Relaxed surfaces of TiLi3N2 (Ia-3)

Miller indices refer to the conventional cell with roughly a = 9.8 Å. A slab's termination, or an adsorbate's site, needn't be the most stable one. Unless it was free, the lattice is the bulk crystal's, which may come from another functional.

A (111) slab (96 Li, 64 N and 32 Ti atoms), relaxed in r2SCAN:
192
Lattice="13.6676 0 0 6.8338 11.8365 0 0 0 24.8612" pbc="T T F"
Li 15.284 2.851 7.062
Li 8.495 9.012 7.062
Li 17.224 11.811 7.062
Li 13.498 5.838 7.211
Li 15.531 8.771 7.211
Li 11.974 9.065 7.211
Li 10.46 5.968 7.308
Li 16.937 6.075 7.308
Li 13.606 11.631 7.308
Li 8.646 2.796 7.546
Li 4.932 2.951 7.546
Li 6.923 6.09 7.546
Ti 0 0 7.659
Ti 12.011 3 7.803
Ti 18.732 8.902 7.803
Ti 10.26 11.771 7.803
N 1.713 0.866 8.05
N 12.061 1.05 8.05
N 6.727 9.92 8.05
N 8.513 0.699 8.19
N 3.183 4.115 8.19
N 8.806 7.023 8.19
N 6.834 3.945 8.32
N 13.631 3.973 8.276
N 17.078 9.818 8.276
N 10.293 9.881 8.276
N 4.982 0.897 8.386
N 10.4 3.866 8.386
N 15.138 6.763 8.378
N 5.12 7.074 8.386
N 11.955 7.182 8.378
N 13.91 9.729 8.378
Li 6.783 1.817 8.581
Li 8.703 4.966 8.581
Li 5.016 5.054 8.581
Li 10.209 1.512 8.921
Li 3.039 2.239 8.921
Ti 15.284 4.838 8.948
Ti 10.215 8.018 8.948
Li 7.254 8.085 8.921
Ti 15.504 10.817 8.948
Li 12.058 5.259 9.044
Li 16.752 7.813 9.044
Ti 13.668 7.891 9.022
Li 12.193 10.601 9.044
Li 14.127 2.118 9.108
Li 8.438 10.379 9.108
Li 18.437 11.175 9.108
Li 1.856 0.638 10.103
Li 12.187 1.289 10.103
Li 6.458 9.91 10.103
Li 8.381 1.237 10.151
Ti 6.834 3.945 10.167
Li 3.715 3.96 10.151
Li 8.406 6.64 10.151
Li 13.258 3.734 10.348
Li 17.472 9.615 10.348
Li 10.272 10.324 10.348
Ti 4.969 1.023 10.351
Ti 10.297 3.792 10.351
Ti 5.235 7.021 10.351
Li 15.449 6.818 10.683
Li 11.848 6.885 10.683
Li 13.706 9.97 10.683
N 6.641 2.085 10.88
N 8.541 4.709 10.88
N 5.319 5.043 10.88
N 15.408 4.802 10.95
N 10.122 7.928 10.95
N 13.668 7.891 11.018
N 15.472 10.943 10.95
N 3.441 2.017 11.051
N 10.2 1.972 11.051
N 6.86 7.848 11.051
N 13.825 1.922 11.23
N 11.763 4.859 11.171
N 17.245 7.757 11.171
N 8.42 10.739 11.23
N 18.758 11.012 11.23
N 11.994 11.056 11.171
Li 13.627 5.76 11.463
Li 15.533 8.921 11.463
Li 11.842 8.992 11.463
Ti 10.238 0.09 11.665
Li 7.035 0.197 11.691
Ti 1.793 2.925 11.665
Li 3.487 5.645 11.691
Li 9.979 5.994 11.691
Ti 8.471 8.821 11.665
Ti 0 0 11.833
Li 3.094 0.115 11.939
Li 12.021 2.622 11.939
Li 8.399 2.717 11.859
Li 4.987 3.204 11.859
Li 7.115 5.915 11.859
Li 5.386 9.099 11.939
Li 15.314 5.269 12.922
Li 10.573 7.776 12.922
Li 15.115 10.628 12.922
Li 6.552 1.976 13.002
Li 8.68 4.687 13.002
Li 5.269 5.174 13.002
Ti 13.668 7.891 13.029
Li 3.688 1.897 13.17
Li 10.181 2.246 13.17
Ti 11.875 4.966 13.196
Li 6.633 7.694 13.17
Ti 17.097 7.801 13.196
Ti 12.031 10.906 13.196
Li 13.708 2.131 13.399
Li 8.659 10.736 13.399
Li 18.636 10.806 13.399
N 13.51 5.969 13.631
N 15.411 8.715 13.631
N 12.082 8.989 13.631
N 10.09 0.134 13.691
N 1.905 3.032 13.691
N 8.507 8.671 13.691
N 0 0 13.843
N 6.808 0.043 13.81
N 3.467 5.919 13.81
N 10.226 5.874 13.81
N 11.927 3.089 13.911
N 18.697 8.784 13.911
N 10.379 11.799 13.911
N 8.349 2.848 13.981
N 5.126 3.182 13.981
N 7.027 5.806 13.981
Li 1.82 1.006 14.178
Li 11.886 1.073 14.178
Li 6.796 9.758 14.178
Ti 8.432 0.87 14.51
Ti 3.371 4.099 14.51
Li 14.077 4.157 14.513
Ti 8.698 6.868 14.51
Li 10.229 9.403 14.513
Li 16.696 10.112 14.513
Li 5.262 1.251 14.71
Ti 6.834 3.945 14.694
Li 9.953 3.931 14.71
Li 5.287 6.654 14.71
Li 15.148 6.602 14.759
Li 11.811 7.253 14.759
Li 14.043 9.818 14.759
Ti 0 0 15.84
Li 10.583 0.078 15.817
Li 1.609 2.632 15.817
Li 13.208 5.773 15.753
Li 15.732 8.552 15.753
Li 8.309 9.127 15.817
Li 12.063 9.348 15.753
Ti 12.051 3.053 15.913
Li 10.629 5.652 15.94
Li 17.126 6.379 15.94
Ti 18.665 8.91 15.913
Li 13.248 11.642 15.94
Ti 10.286 11.71 15.913
Li 8.652 2.837 16.28
Li 4.965 2.925 16.28
Li 6.885 6.074 16.28
N 1.712 0.709 16.483
N 8.548 0.817 16.475
N 12.197 1.128 16.483
N 6.834 3.945 16.541
N 3.267 4.025 16.475
N 8.686 6.994 16.475
N 6.592 9.999 16.483
N 13.704 3.918 16.585
N 10.208 9.846 16.585
N 17.09 9.909 16.585
N 4.862 0.868 16.672
N 10.485 3.776 16.672
N 5.155 7.192 16.672
N 15.274 6.841 16.811
N 11.955 7.025 16.811
N 13.774 9.807 16.811
Ti 15.324 4.891 17.058
Ti 10.242 7.956 17.058
Ti 15.437 10.825 17.058
Ti 13.668 7.891 17.202
Li 6.745 1.801 17.315
Li 8.735 4.94 17.315
Li 5.021 5.095 17.315
Li 10.398 1.816 17.554
Li 3.208 1.923 17.554
Li 6.896 8.097 17.554
Li 13.837 2.053 17.65
Li 8.527 10.663 17.65
Li 18.638 10.957 17.65
Li 12.052 5.04 17.8
Li 16.944 7.917 17.8
Li 12.007 10.716 17.8

A (211) slab (72 Li, 48 N and 24 Ti atoms), relaxed in r2SCAN with the first 52 atoms held:
144
Lattice="8.3696 0 0 0 13.6676 0 0 0 26.3382" pbc="T T F"
Li 0.667 0.033 11.097
N 2.915 3.57 11.35
Li 4.913 7.146 11.297
Li 0.386 10.217 11.295
N 2.79 0 11.438
N 2.79 6.834 11.438
Li 4.739 9.939 11.42
Li 0.841 3.729 11.456
N 2.665 10.098 11.527
Li 5.193 3.45 11.581
Li 0.667 6.522 11.58
Li 4.913 13.634 11.779
Li 3.631 11.819 12.145
Li 3.686 1.815 12.165
Li 7.474 4.954 12.202
N 5.705 11.806 12.336
Li 7.983 12.066 12.324
Ti 3.447 5.224 12.368
Li 7.983 8.402 12.382
Ti 7.712 1.807 12.481
N 5.455 5.278 12.513
N 5.705 1.708 12.601
N 5.705 8.542 12.601
Li 3.631 8.371 12.686
Li 2.123 3.138 13.212
Ti 2.133 0 13.297
N 0.125 0.153 13.323
N 0 3.417 13.411
Li 1.894 7.112 13.374
N 0 10.251 13.411
Ti 1.972 10.251 13.411
Ti 6.398 10.251 13.411
Li 6.476 13.389 13.448
N 8.245 6.681 13.499
Ti 6.237 6.834 13.525
Li 6.246 3.695 13.61
Li 4.739 12.131 14.136
N 2.665 5.125 14.221
N 2.665 11.959 14.221
N 2.915 1.555 14.309
Ti 0.657 5.027 14.34
Li 0.386 12.099 14.44
Ti 4.922 1.61 14.454
Li 0.386 8.435 14.498
N 2.665 8.695 14.486
Li 0.896 1.88 14.62
Li 4.684 5.018 14.657
Li 4.739 8.683 14.677
Li 3.457 6.867 15.043
Li 7.703 0.312 15.242
Li 3.176 3.383 15.241
N 5.705 10.404 15.295
Li 8.077 12.26 6.204
Li 7.136 9.701 6.622
Li 7.954 1.726 6.708
Li 8.177 5.035 6.914
Li 2.307 0.189 7.213
Li 2.4 10.422 7.327
Li 2.101 3.286 7.441
N 0.322 10.604 7.433
Li 2.343 6.563 7.497
N 0.292 13.631 7.503
N 0.121 3.318 7.84
N 0.37 6.662 7.805
Li 4.901 1.904 7.893
Li 0.968 8.59 7.95
Li 4.806 11.826 8.043
Li 5.074 5.238 8.122
Li 6.818 13.655 8.217
N 3.121 4.842 8.379
Ti 0.754 12.106 8.474
N 2.737 12.162 8.636
Li 0.815 1.518 8.667
N 2.95 8.573 8.738
Ti 4.865 8.596 8.714
N 2.988 1.725 8.761
Li 1.183 5.007 8.855
Li 7.677 10.031 9.081
Ti 7.755 6.822 9.297
Ti 7.555 3.44 9.417
N 5.713 7.008 9.378
N 5.571 3.405 9.49
Ti 3.618 3.468 9.505
Ti 3.497 0.004 9.574
Li 3.484 6.353 9.589
N 5.563 10.212 9.557
Li 3.438 10.551 9.589
N 5.41 13.36 9.642
Li 6.09 1.48 10.344
N 8.074 5.131 10.311
N 8.239 11.894 10.314
Li 5.971 5.273 10.408
N 0.157 8.353 10.383
Ti 6.276 11.826 10.433
Ti 2.14 8.444 10.505
N 8.237 1.978 10.627
Li 1.948 1.87 10.678
Li 6.522 8.709 10.68
Li 1.908 11.852 10.762
N 5.583 13.631 15.247
N 5.461 6.758 15.348
N 5.406 3.268 15.37
Li 7.401 2.974 15.526
Li 3.687 10.59 15.461
Li 3.416 13.279 15.565
Li 7.977 10.286 15.819
Li 6.605 8.266 15.971
Li 6.597 5.125 16.133
N 0.221 4.746 16.176
Ti 6.228 12.111 16.247
Li 1.761 11.565 16.265
N 8.204 12.27 16.335
Li 2.485 1.559 16.363
Li 2.405 5.267 16.377
N 0.176 8.532 16.55
N 0.244 1.693 16.592
Ti 2.16 8.664 16.564
Li 0.393 6.547 16.859
Li 4.993 0.512 17.159
Li 5.19 9.967 17.231
Ti 4.792 3.316 17.276
Ti 0.897 3.379 17.299
N 2.821 3.399 17.295
Ti 4.907 6.744 17.265
N 2.95 7.023 17.286
N 3.005 10.25 17.382
N 2.635 13.522 17.418
Ti 0.714 13.643 17.364
N 5.801 8.272 17.998
Ti 3.617 11.982 18.025
N 5.484 12.231 18.012
N 5.309 5.004 18.103
Li 7.188 1.803 18.241
Ti 7.648 8.541 18.23
N 5.258 1.948 18.474
Li 3.259 4.958 18.595
Li 3.216 1.585 18.684
Li 7.184 5.523 18.753
Li 3.947 8.832 18.793
Li 7.221 11.625 18.783
Li 1.693 7.085 18.99
Li 1.579 10.288 19.052
Li 5.685 0.138 19.365
Li 5.806 3.492 19.582

A (100) slab (72 Li, 48 N and 24 Ti atoms), relaxed in r2SCAN with the first 56 atoms held:
144
Lattice="9.6644 0 0 0 9.6644 0 0 0 29.1966" pbc="T T F"
N 0 2.416 11.966
N 4.832 7.248 11.966
N 2.2 0 12.182
N 7.032 0 12.182
N 2.633 4.832 12.182
N 7.465 4.832 12.182
N 4.832 2.416 12.399
N 0 7.248 12.399
Li 8.554 1.063 13.094
Li 1.11 3.769 13.094
Li 5.943 5.895 13.094
Li 3.722 8.601 13.094
Li 3.328 1.11 13.535
Ti 5.971 1.138 13.46
Li 1.063 1.504 13.488
Li 8.601 3.328 13.488
Ti 3.694 3.694 13.46
Li 6.336 3.722 13.535
Li 1.504 5.943 13.535
Ti 8.526 5.971 13.46
Li 3.769 6.336 13.488
Li 5.895 8.16 13.488
Ti 1.138 8.526 13.46
Li 8.16 8.554 13.535
N 0 0 14.598
N 4.832 0 14.598
N 7.248 2.2 14.598
N 2.416 2.633 14.598
N 0 4.832 14.598
N 4.832 4.832 14.598
N 7.248 7.032 14.598
N 2.416 7.465 14.598
Li 1.504 1.11 15.661
Ti 8.526 1.138 15.737
Li 3.769 1.504 15.709
Li 5.895 3.328 15.709
Ti 1.138 3.694 15.737
Li 8.16 3.722 15.661
Li 3.328 5.943 15.661
Ti 5.971 5.971 15.737
Li 1.063 6.336 15.709
Li 8.601 8.16 15.709
Ti 3.694 8.526 15.737
Li 6.336 8.554 15.661
Li 5.943 1.063 16.103
Li 3.722 3.769 16.103
Li 8.554 5.895 16.103
Li 1.11 8.601 16.103
N 0 2.416 16.798
N 4.832 7.248 16.798
N 2.633 0 17.014
N 7.465 0 17.014
N 2.2 4.832 17.014
N 7.032 4.832 17.014
N 4.832 2.416 17.231
N 0 7.248 17.231
Li 5.991 1.354 6.749
Li 3.056 3.123 6.693
Li 7.888 6.542 6.693
Li 1.158 8.31 6.749
Li 8.438 3.805 6.854
Li 3.606 5.859 6.854
N 2.255 4.704 7.561
N 7.088 4.96 7.561
N 4.766 2.399 7.945
N 9.598 7.265 7.945
Li 0.913 0.817 8.263
Li 5.745 8.847 8.263
Li 1.104 3.329 8.516
Li 5.936 6.335 8.516
Li 8.305 1.655 8.645
Ti 6.131 3.798 8.597
Ti 1.299 5.866 8.597
Li 3.473 8.01 8.645
Ti 3.525 1.113 8.657
Ti 8.358 8.552 8.657
Li 3.529 3.819 8.933
Li 8.361 5.845 8.933
Li 5.928 1.392 9.471
Li 1.096 8.272 9.471
N 2.238 2.035 9.726
N 7.071 7.63 9.726
N 9.416 0.092 9.764
N 0.193 4.739 9.79
N 5.025 4.926 9.79
N 4.584 9.572 9.764
N 7.282 2.826 9.875
N 2.45 6.839 9.875
Li 7.968 1.137 10.845
Li 1.688 3.666 10.813
Li 6.52 5.998 10.813
Li 3.136 8.528 10.845
Ti 1.05 1.039 10.909
Ti 8.6 3.769 10.892
Ti 3.768 5.896 10.892
Ti 5.882 8.626 10.909
Li 3.778 1.266 11.211
Li 5.845 3.582 11.177
Li 1.013 6.083 11.177
Li 8.61 8.398 11.211
Li 1.054 1.266 17.986
Li 8.652 3.582 18.02
Li 3.82 6.083 18.02
Li 5.886 8.398 17.986
Ti 3.782 1.039 18.287
Ti 5.897 3.769 18.305
Ti 1.065 5.896 18.305
Ti 8.614 8.626 18.287
Li 6.529 1.137 18.352
Li 3.144 3.666 18.384
Li 7.976 5.998 18.384
Li 1.697 8.528 18.352
N 7.215 2.826 19.322
N 2.382 6.839 19.322
N 5.081 0.092 19.432
N 4.64 4.739 19.406
N 9.472 4.926 19.406
N 0.249 9.572 19.432
N 2.594 2.035 19.471
N 7.426 7.63 19.471
Li 8.568 1.392 19.725
Li 3.736 8.272 19.725
Li 1.303 3.819 20.264
Li 6.136 5.845 20.264
Ti 1.307 1.113 20.539
Ti 6.139 8.552 20.539
Li 6.191 1.655 20.552
Ti 8.366 3.798 20.599
Ti 3.534 5.866 20.599
Li 1.359 8.01 20.552
Li 3.728 3.329 20.681
Li 8.56 6.335 20.681
Li 3.919 0.817 20.933
Li 8.751 8.847 20.933
N 0.067 2.399 21.251
N 4.899 7.265 21.251
N 2.577 4.704 21.636
N 7.409 4.96 21.636
Li 6.059 3.805 22.343
Li 1.227 5.859 22.343
Li 8.506 1.354 22.448
Li 3.674 8.31 22.448
Li 1.777 3.123 22.504
Li 6.609 6.542 22.504
